Relaxed structures from a DFT study of interstitial N at the coincidence interface of Al-terminated θ-CuAl2(001) with TiN(001)

They can include metastable forms and reference structures, such as a clean host or a free molecule. Learned potentials proposed many of the starting structures, and made any amorphous part.

A slab (Al48Cu24N33Ti32), relaxed in r2SCAN with the first 28 atoms held:
137
Lattice="6.0007 6.0007 0 -6.0007 6.0007 0 0 0 34.26" pbc="T T F"
N 0.001 3.001 12.831
N -2.999 6.002 12.831
N 3.002 6.001 12.831
N 0.001 9.002 12.831
N 0.001 0.001 12.852
Ti 1.492 1.51 12.868
N -2.999 3.001 12.852
N 3.002 3.001 12.852
Ti -4.491 4.51 12.868
Ti -1.49 4.492 12.868
Ti 1.51 4.51 12.868
N 0.001 6.001 12.852
Ti -1.508 7.493 12.868
Ti 1.492 7.511 12.868
Ti 4.493 7.492 12.868
Ti -1.49 10.493 12.868
Cu 0.001 0.001 14.768
Cu -2.999 3.001 14.768
Cu 3.002 3.001 14.768
Cu 0.001 6.001 14.768
Al 0.996 2.006 15.966
Al -0.994 3.996 15.966
Al -3.994 5.006 15.966
Al 2.007 5.006 15.966
Al -2.004 6.997 15.966
Al 3.997 6.996 15.966
Al 0.996 8.007 15.966
Al -0.994 9.997 15.966
N 3.71 4.5 5.384
N -1.485 1.485 6.499
N 1.52 1.524 6.485
Ti 2.972 3.024 6.543
N -4.471 4.501 6.497
N -1.504 4.501 6.5
Ti 2.97 5.979 6.541
N -1.486 7.517 6.501
N 1.52 7.477 6.484
N -1.385 10.5 6.451
N 1.392 4.502 6.587
Ti -2.974 3.007 6.659
Ti -0.025 3.02 6.673
Ti -5.912 6.048 6.662
Ti -2.973 5.995 6.657
Ti -0.024 5.983 6.674
Ti 0.089 8.954 6.661
N -2.995 2.996 8.644
N -0.005 3 8.641
N 3.001 3.005 8.623
Ti 4.496 4.501 8.64
N -5.993 6.002 8.645
N -2.994 6.007 8.632
N 3 5.997 8.61
N 0.01 9.002 8.633
Ti 1.503 1.505 8.664
Ti -1.503 4.501 8.678
Ti 1.54 4.501 8.672
N -0.004 6.002 8.651
Ti -1.513 7.542 8.663
Ti 1.503 7.499 8.665
Ti 4.488 7.46 8.661
Ti 1.491 10.504 8.659
Ti 0.004 0.007 10.74
Ti -2.989 3.001 10.749
Ti -0.006 3.006 10.75
Ti -2.988 6 10.743
Ti 0.005 8.995 10.736
N 1.504 1.507 10.804
Ti 3.001 3 10.766
N -4.494 4.503 10.803
N -1.497 4.5 10.81
N 1.502 4.503 10.803
Ti -0.005 5.997 10.758
Ti 2.999 6.004 10.757
N -1.499 7.502 10.803
N 1.504 7.499 10.804
N 4.501 7.499 10.802
N -1.5 10.5 10.784
Cu -2.999 3.001 17.173
Cu 3.002 3.001 17.172
Cu -5.999 6.001 17.173
Cu 0.001 6.001 17.173
Al -0.952 2.045 18.353
Al 0.954 3.956 18.352
Al -2.045 5.045 18.352
Al 3.956 5.045 18.351
Al -3.953 6.957 18.351
Al 2.047 6.958 18.351
Al -0.951 8.047 18.352
Al 0.955 9.957 18.353
Cu -2.999 3 19.567
Cu 3.002 3.001 19.567
Cu -5.999 6.001 19.568
Cu 0.001 6.001 19.568
Al 0.962 2.038 20.739
Al -0.96 3.962 20.74
Al -3.96 5.039 20.738
Al 2.041 5.039 20.738
Al -2.039 6.962 20.737
Al 3.962 6.963 20.737
Al 0.962 8.04 20.739
Al -0.96 9.964 20.739
Cu 0.001 0 21.953
Cu -2.999 3 21.952
Cu 3.001 3 21.952
Cu 0.001 6.001 21.952
Al -0.96 2.04 23.143
Al 0.962 3.961 23.143
Al -2.039 5.04 23.142
Al 3.962 5.04 23.142
Al -3.96 6.962 23.142
Al 2.041 6.961 23.142
Al -0.96 8.041 23.143
Al 0.962 9.962 23.143
Cu 0.001 0 24.351
Cu -2.999 3 24.351
Cu 3.002 3 24.351
Cu 0.001 6.001 24.351
Al 0.949 2.051 25.511
Al -0.947 3.95 25.511
Al -3.946 5.052 25.509
Al 2.054 5.052 25.509
Al -2.052 6.949 25.509
Al 3.948 6.949 25.509
Al 0.949 8.052 25.511
Al -0.947 9.951 25.51
Cu 0.001 0 26.812
Cu -2.999 3 26.813
Cu 3.002 3 26.813
Cu 0.001 6.001 26.813
Al -0.918 2.081 27.746
Al 0.921 3.92 27.746
Al -2.079 5.081 27.749
Al 3.922 5.08 27.749
Al -3.92 6.92 27.748
Al 2.082 6.92 27.748
Al -0.918 8.082 27.746
Al 0.92 9.921 27.746

A slab (Al48Cu24N33Ti32), relaxed in r2SCAN with the first 28 atoms held:
137
Lattice="6.0007 6.0007 0 -6.0007 6.0007 0 0 0 34.26" pbc="T T F"
N 0.001 3.001 12.831
N -2.999 6.002 12.831
N 3.002 6.001 12.831
N 0.001 9.002 12.831
N 0.001 0.001 12.852
Ti 1.492 1.51 12.868
N -2.999 3.001 12.852
N 3.002 3.001 12.852
Ti -4.491 4.51 12.868
Ti -1.49 4.492 12.868
Ti 1.51 4.51 12.868
N 0.001 6.001 12.852
Ti -1.508 7.493 12.868
Ti 1.492 7.511 12.868
Ti 4.493 7.492 12.868
Ti -1.49 10.493 12.868
Cu 0.001 0.001 14.768
Cu -2.999 3.001 14.768
Cu 3.002 3.001 14.768
Cu 0.001 6.001 14.768
Al 0.996 2.006 15.966
Al -0.994 3.996 15.966
Al -3.994 5.006 15.966
Al 2.007 5.006 15.966
Al -2.004 6.997 15.966
Al 3.997 6.996 15.966
Al 0.996 8.007 15.966
Al -0.994 9.997 15.966
N 0.002 10.508 4.997
Ti 0.001 9.149 6.287
Ti 0 11.849 6.276
N -1.477 4.501 6.505
N 1.48 4.502 6.505
N -4.498 7.472 6.493
N -1.501 7.532 6.484
N 1.503 7.534 6.484
N 4.5 7.471 6.492
Ti 0.001 2.98 6.646
Ti 0.001 6.022 6.646
Ti -2.968 3.001 6.672
Ti 2.969 3.001 6.672
N -4.311 4.497 6.675
N 4.314 4.499 6.675
Ti -2.963 6.004 6.674
Ti 2.966 6.002 6.674
N -2.982 2.992 8.649
N 0 2.986 8.621
N 2.985 2.992 8.649
N -2.981 6.009 8.64
N 0.001 6.017 8.632
N 2.983 6.01 8.639
Ti -1.461 7.553 8.65
Ti 1.462 7.553 8.649
N 0.001 9.016 8.592
N 0.001 11.988 8.611
Ti -1.485 4.5 8.664
Ti 1.487 4.5 8.665
Ti -4.541 7.449 8.653
Ti 4.544 7.449 8.653
Ti -1.437 10.502 8.656
Ti 1.44 10.505 8.655
Ti 0 3.001 10.732
Ti -2.991 6.007 10.746
Ti 0.003 6.002 10.735
Ti 2.992 6.011 10.746
Ti -0.003 0.006 10.798
Ti -2.992 2.994 10.756
Ti 2.995 2.998 10.756
N -4.492 4.503 10.8
N -1.497 4.5 10.805
N 1.502 4.503 10.805
N 4.498 4.5 10.801
N -4.501 7.499 10.798
N -1.5 7.504 10.797
N 1.499 7.508 10.798
N 4.501 7.495 10.799
Ti 0.004 8.993 10.777
Cu 0.002 0.001 17.173
Cu -2.999 3.001 17.172
Cu 3.001 3.001 17.172
Cu 0.002 6.002 17.172
Al -0.95 2.047 18.351
Al 0.954 3.957 18.353
Al -2.044 5.046 18.352
Al 3.956 5.046 18.351
Al -3.953 6.958 18.351
Al 2.047 6.958 18.352
Al -0.953 8.046 18.353
Al 0.952 9.957 18.352
Cu 0.001 0.002 19.568
Cu -2.999 3.002 19.566
Cu 3.001 3.002 19.567
Cu 0.001 6.002 19.567
Al 0.962 2.041 20.739
Al -0.96 3.964 20.739
Al -3.961 5.04 20.737
Al 2.041 5.04 20.737
Al -2.039 6.964 20.736
Al 3.962 6.964 20.737
Al 0.962 8.04 20.738
Al -0.961 9.965 20.739
Cu 0.001 0.002 21.952
Cu -3 3.002 21.951
Cu 3.001 3.002 21.951
Cu 0.001 6.003 21.952
Al -0.961 2.042 23.143
Al 0.962 3.963 23.142
Al -2.039 5.042 23.142
Al 3.962 5.042 23.142
Al -3.961 6.963 23.142
Al 2.04 6.963 23.142
Al -0.96 8.043 23.142
Al 0.962 9.964 23.143
Cu 0 6.003 24.35
Cu 0.001 0.002 24.351
Cu -3 3.003 24.351
Cu 3.001 3.002 24.351
Al 0.949 2.053 25.511
Al -0.947 3.952 25.51
Al -3.947 5.054 25.509
Al 2.054 5.055 25.508
Al -2.053 6.952 25.508
Al 3.948 6.952 25.509
Al 0.948 8.054 25.509
Al -0.948 9.953 25.51
Cu 0.001 0.003 26.813
Cu -3 3.003 26.813
Cu 3.001 3.003 26.813
Cu 0 6.003 26.811
Al -0.919 2.084 27.746
Al 0.92 3.923 27.745
Al -2.078 5.082 27.749
Al 3.92 5.085 27.748
Al -3.919 6.922 27.748
Al 2.079 6.923 27.748
Al -0.919 8.083 27.745
Al 0.919 9.922 27.745
